Relaxed crystal structures

ScOI (C2/m), relaxed in r2SCAN+rVV10:
{"group": "C2/m", "cell": {"a": 19.328, "b": 3.852, "c": 7.195, "beta": 93.54}, "sites": [["Sc", "4i", 0.1998, 0, 0.1173], ["Sc", "4i", 0.2012, 0, 0.6159], ["O", "4i", 0.2553, 0, 0.372], ["O", "4i", 0.2555, 0, 0.8799], ["I", "4i", 0.0834, 0, 0.8435], ["I", "4i", 0.3978, 0, 0.649]]}

Ba3BiO3I3 (P21/m), relaxed in r2SCAN+rVV10:
{"group": "P2_1/m", "cell": {"a": 7.181, "b": 12.218, "c": 7.466, "beta": 107.99}, "sites": [["Ba", "2e", 0.3716, 0.25, 0.983], ["Ba", "4f", 0.7895, 0.0612, 0.7891], ["Bi", "2e", 0.9732, 0.25, 0.1875], ["O", "2e", 0.7231, 0.25, 0.9523], ["O", "4f", 0.0962, 0.1276, 0.0608], ["I", "4f", 0.7264, 0.0003, 0.276], ["I", "2e", 0.4785, 0.25, 0.4714]]}

Sr3BiO3I3 (P21/m), relaxed in r2SCAN+rVV10:
{"group": "P2_1/m", "cell": {"a": 6.793, "b": 11.606, "c": 8.018, "beta": 112.98}, "sites": [["Sr", "2e", 0.3814, 0.25, 0.0397], ["Sr", "4f", 0.7764, 0.0757, 0.8446], ["Bi", "2e", 0.0095, 0.25, 0.2328], ["O", "2e", 0.7206, 0.25, 0.0036], ["O", "4f", 0.1206, 0.124, 0.1018], ["I", "4f", 0.7509, 0.9611, 0.2662], ["I", "2e", 0.6158, 0.25, 0.4927]]}

Ca3BiO3I3 (P21/m), relaxed in r2SCAN+rVV10:
{"group": "P2_1/m", "cell": {"a": 6.52, "b": 10.979, "c": 7.839, "beta": 113.97}, "sites": [["Ca", "2e", 0.3807, 0.25, 0.0518], ["Ca", "4f", 0.7759, 0.0796, 0.8732], ["Bi", "2e", 0.0285, 0.25, 0.2595], ["O", "2e", 0.7168, 0.25, 0.0241], ["O", "4f", 0.1315, 0.12, 0.11], ["I", "4f", 0.7495, 0.9538, 0.2656], ["I", "2e", 0.6383, 0.25, 0.5169]]}

Sr3BiO3I3 (R-3), relaxed in r2SCAN+rVV10:
{"group": "R-3", "cell": {"a": 14.912, "c": 11.701}, "sites": [["Sr", "18f", 0.2051, 0.0325, 0.0753], ["Bi", "6c", 0, 0, 0.2144], ["O", "18f", 0.105, 0.1262, 0.1131], ["I", "18f", 0.4072, 0.2539, -0.0171]]}
